Relaxed structures: P63/mmc CuScO2(10-10) on Fd-3m Si(111)

2 cells of CuScO2(10-10) on 6 of Si(111), with [1-210] along [1-21]; the film is strained by +3.5% and +1.3% in the plane and −1.6% along its normal. The learned potential PET-MAD placed the film on the substrate, for up to three pairs of terminations. DFT then relaxed up to 6 Å on each side of the interface, with the rest of the substrate held and the rest of the film rigid, and the same atoms of each slab alone.

The interface (28 Cu, 6 H, 56 O, 28 Sc and 96 Si atoms), relaxed in r2SCAN+rVV10:
214
Lattice="0 6.6516 0 -11.5209 0 0 0 0 57.6" pbc="T T F"
H -11.509 0.006 6.923
H -7.669 0.006 6.923
H -3.829 0.006 6.923
H -9.589 3.332 6.923
H -5.749 3.332 6.923
H -1.909 3.332 6.923
Si -11.512 0.004 8.417
Si -7.672 0.004 8.417
Si -3.832 0.004 8.417
Si -9.592 3.33 8.417
Si -5.752 3.33 8.417
Si -1.911 3.33 8.417
Si -9.593 1.111 9.173
Si -5.753 1.111 9.173
Si -1.913 1.111 9.173
Si -11.513 4.437 9.173
Si -7.673 4.437 9.173
Si -3.833 4.437 9.173
Si -9.591 1.112 11.522
Si -5.751 1.112 11.522
Si -1.911 1.112 11.522
Si -11.512 4.438 11.522
Si -7.671 4.438 11.522
Si -3.831 4.438 11.522
Si -11.511 2.22 12.302
Si -7.671 2.22 12.302
Si -3.831 2.22 12.302
Si -9.591 5.546 12.302
Si -5.751 5.546 12.302
Si -1.911 5.546 12.302
Si -7.681 2.217 14.648
Si -3.84 2.217 14.648
Si 0 2.217 14.648
Si -9.601 5.543 14.648
Si -5.76 5.543 14.648
Si -1.92 5.543 14.648
Si -7.681 0 15.432
Si -3.84 0 15.432
Si 0 0 15.432
Si -9.601 3.326 15.432
Si -5.76 3.326 15.432
Si -1.92 3.326 15.432
Si -7.681 0 17.784
Si -3.84 0 17.784
Si 0 0 17.784
Si -9.601 3.326 17.784
Si -5.76 3.326 17.784
Si -1.92 3.326 17.784
Si -9.601 1.109 18.568
Si -5.76 1.109 18.568
Si -1.92 1.109 18.568
Si -7.681 4.434 18.568
Si -3.84 4.434 18.568
Si 0 4.434 18.568
Si -9.601 1.109 20.92
Si -5.76 1.109 20.92
Si -1.92 1.109 20.92
Si -7.681 4.434 20.92
Si -3.84 4.434 20.92
Si 0 4.434 20.92
Si -7.681 2.217 21.703
Si -3.84 2.217 21.703
Si 0 2.217 21.703
Si -9.601 5.543 21.703
Si -5.76 5.543 21.703
Si -1.92 5.543 21.703
Si -7.681 2.217 24.055
Si -3.84 2.217 24.055
Si 0 2.217 24.055
Si -9.601 5.543 24.055
Si -5.76 5.543 24.055
Si -1.92 5.543 24.055
Si -7.681 0 24.839
Si -3.84 0 24.839
Si 0 0 24.839
Si -9.601 3.326 24.839
Si -5.76 3.326 24.839
Si -1.92 3.326 24.839
Si -11.448 0.012 27.203
Si -7.665 0.021 27.2
Si -3.784 0.001 27.178
Si -9.665 3.332 27.206
Si -5.808 3.323 27.172
Si -1.931 3.351 27.202
Si -5.694 1.101 27.931
Si -1.849 1.121 27.939
Si -7.738 4.442 27.925
Si -3.904 4.429 27.931
Si -9.544 1.142 28.072
Si -0.046 4.478 28.057
Si -5.565 1.154 30.281
Si -1.711 1.197 30.284
Si -7.928 4.516 30.259
Si -4.059 4.484 30.281
Si -0.102 4.478 30.45
Si -9.526 1.147 30.476
Si -7.456 2.317 30.971
Si -2.168 5.645 30.982
Si -3.583 2.316 31.092
Si -6.054 5.634 31.078
Si -11.414 2.301 31.387
Si -9.754 5.597 31.401
O -6.997 2.385 32.645
O -2.649 5.722 32.652
O -3.189 2.387 32.765
O -6.455 5.708 32.754
Cu -4.547 5.735 33.148
Cu -5.099 2.373 33.16
Cu -10.584 1.941 33.529
Cu -10.56 6.092 33.543
Sc -8.026 0.705 33.63
Sc -1.605 0.742 33.62
Sc -7.967 4.082 33.635
Sc -1.687 4.01 33.657
O -8.859 2.437 34.498
O -0.791 5.635 34.51
O -0.902 2.403 34.589
O -8.732 5.693 34.585
Cu -4.82 0.732 35.231
Cu -4.827 4.038 35.242
O -2.943 0.683 35.309
O -6.7 0.766 35.305
O -6.69 4.023 35.313
O -2.965 4.067 35.313
Sc -7.752 2.392 36.28
Sc -1.971 2.373 36.294
Sc -7.671 5.718 36.292
Sc -1.899 5.707 36.278
O -8.734 0.723 37.186
O -0.909 0.72 37.189
O -0.913 4.039 37.2
O -8.735 4.058 37.197
Cu -10.582 0.72 37.264
Cu -10.585 4.05 37.295
O -6.672 2.385 38.115
Cu -4.824 2.395 38.112
O -2.977 2.382 38.116
O -6.672 5.711 38.115
Cu -4.824 5.72 38.112
O -2.977 5.708 38.116
Sc -7.703 0.721 39.018
Sc -1.943 0.723 39.018
Sc -7.703 4.046 39.018
Sc -1.943 4.049 39.018
Cu -10.585 2.396 39.922
O -8.736 2.381 39.921
O -0.912 2.387 39.92
Cu -10.585 5.721 39.922
O -8.736 5.707 39.921
O -0.912 5.713 39.92
Cu -4.824 0.732 40.85
Cu -4.824 4.058 40.85
O -6.672 0.722 40.853
O -2.977 0.719 40.854
O -6.672 4.048 40.853
O -2.977 4.045 40.854
Sc -7.703 2.384 41.756
Sc -1.943 2.386 41.756
Sc -7.703 5.709 41.756
Sc -1.943 5.712 41.756
Cu -10.585 0.733 42.66
O -8.736 0.718 42.659
O -0.912 0.724 42.658
O -8.736 4.044 42.659
O -0.912 4.05 42.658
Cu -10.585 4.059 42.66
O -6.672 2.385 43.591
Cu -4.824 2.395 43.588
O -2.977 2.382 43.592
O -6.672 5.711 43.591
Cu -4.824 5.72 43.588
O -2.977 5.708 43.592
Sc -7.703 0.721 44.494
Sc -1.943 0.723 44.494
Sc -7.703 4.046 44.494
Sc -1.943 4.049 44.494
Cu -10.585 2.396 45.398
O -8.736 2.381 45.397
O -0.912 2.387 45.396
Cu -10.585 5.721 45.398
O -8.736 5.707 45.397
O -0.912 5.713 45.396
O -6.658 0.719 46.303
Cu -4.823 0.721 46.328
O -2.988 0.723 46.304
O -6.658 4.045 46.303
Cu -4.823 4.047 46.328
O -2.988 4.049 46.304
Sc -7.636 2.383 47.208
Sc -2.006 2.386 47.208
Sc -7.636 5.708 47.208
Sc -2.006 5.712 47.208
O -0.916 0.721 48.049
O -0.916 4.047 48.049
Cu -10.582 0.721 48.059
O -8.727 0.719 48.051
Cu -10.582 4.047 48.059
O -8.727 4.045 48.051
Cu -4.822 2.386 48.919
Cu -4.822 5.712 48.919
O -6.663 2.382 49.064
O -2.982 2.386 49.065
O -6.663 5.707 49.064
O -2.982 5.712 49.065
Sc -7.92 0.721 49.897
Sc -1.719 0.721 49.897
Sc -7.92 4.047 49.897
Sc -1.719 4.047 49.897
Cu -10.58 2.385 50.628
Cu -10.58 5.711 50.628
O -8.761 2.383 50.69
O -0.878 2.384 50.686
O -8.761 5.709 50.69
O -0.878 5.71 50.686

The strained slab of P63/mmc CuScO2(10-10) alone (28 Cu, 56 O and 28 Sc atoms), relaxed in r2SCAN+rVV10:
112
Lattice="0 6.6516 0 -11.5209 0 0 0 0 32" pbc="T T F"
O -6.631 2.441 7.064
Cu -4.813 2.438 7.133
O -2.995 2.441 7.062
O -6.631 5.767 7.064
Cu -4.813 5.77 7.133
O -2.995 5.767 7.062
Sc -7.462 0.779 7.859
Sc -2.165 0.778 7.859
Sc -7.461 4.105 7.859
Sc -2.166 4.104 7.859
O -8.733 2.44 8.685
O -0.895 2.44 8.687
O -8.733 5.765 8.685
O -0.895 5.765 8.687
Cu -10.575 2.441 8.833
Cu -10.575 5.764 8.832
O -6.663 0.778 9.709
Cu -4.815 0.777 9.689
O -2.967 0.778 9.708
O -6.662 4.104 9.709
Cu -4.815 4.102 9.694
O -2.967 4.103 9.708
Sc -7.765 2.441 10.546
Sc -1.866 2.441 10.546
Sc -7.766 5.767 10.546
Sc -1.866 5.766 10.546
Cu -10.576 0.777 11.429
O -8.743 0.778 11.448
O -0.887 0.778 11.448
Cu -10.576 4.103 11.428
O -8.743 4.104 11.448
O -0.887 4.103 11.448
O -6.663 2.441 12.364
O -2.969 2.439 12.364
Cu -4.816 2.451 12.36
O -6.663 5.767 12.364
Cu -4.816 5.777 12.36
O -2.969 5.764 12.364
Sc -7.694 0.777 13.267
Sc -1.935 0.779 13.266
Sc -7.694 4.103 13.267
Sc -1.935 4.105 13.266
O -8.727 2.437 14.169
O -0.903 2.443 14.168
Cu -10.576 2.452 14.171
Cu -10.576 5.778 14.171
O -8.727 5.763 14.169
O -0.903 5.769 14.168
O -6.663 0.778 15.102
Cu -4.816 0.788 15.098
O -2.969 0.776 15.102
O -6.663 4.104 15.102
Cu -4.816 4.114 15.098
O -2.969 4.102 15.102
Sc -7.694 2.44 16.005
Sc -1.935 2.442 16.004
Sc -7.694 5.766 16.005
Sc -1.935 5.768 16.004
Cu -10.576 0.789 16.909
O -8.727 0.774 16.907
O -0.903 0.78 16.906
Cu -10.576 4.115 16.909
O -8.727 4.1 16.907
O -0.903 4.106 16.906
O -6.663 2.441 17.84
O -2.969 2.439 17.84
Cu -4.816 2.451 17.836
O -6.663 5.767 17.84
Cu -4.816 5.777 17.836
O -2.969 5.764 17.84
Sc -7.694 0.777 18.743
Sc -1.935 0.779 18.742
Sc -7.694 4.103 18.743
Sc -1.935 4.105 18.742
O -8.727 2.437 19.645
O -0.903 2.443 19.644
Cu -10.576 2.452 19.647
Cu -10.576 5.778 19.647
O -8.727 5.763 19.645
O -0.903 5.769 19.644
O -6.649 0.775 20.552
Cu -4.814 0.778 20.576
O -2.98 0.779 20.552
O -6.649 4.101 20.552
Cu -4.814 4.104 20.576
O -2.98 4.105 20.552
Sc -7.628 2.439 21.457
Sc -1.997 2.443 21.457
Sc -7.628 5.765 21.457
Sc -1.997 5.769 21.457
Cu -10.573 0.778 22.308
O -8.719 0.776 22.299
O -0.907 0.778 22.297
Cu -10.573 4.104 22.308
O -8.719 4.101 22.299
O -0.907 4.104 22.297
Cu -4.814 2.442 23.168
Cu -4.814 5.768 23.168
O -6.655 2.438 23.312
O -2.974 2.443 23.314
O -6.655 5.764 23.312
O -2.974 5.768 23.314
Sc -7.911 0.777 24.145
Sc -1.71 0.777 24.145
Sc -7.911 4.103 24.145
Sc -1.71 4.103 24.145
Cu -10.571 2.442 24.877
O -8.752 2.439 24.939
O -0.87 2.441 24.935
Cu -10.571 5.768 24.877
O -8.752 5.765 24.939
O -0.87 5.766 24.935
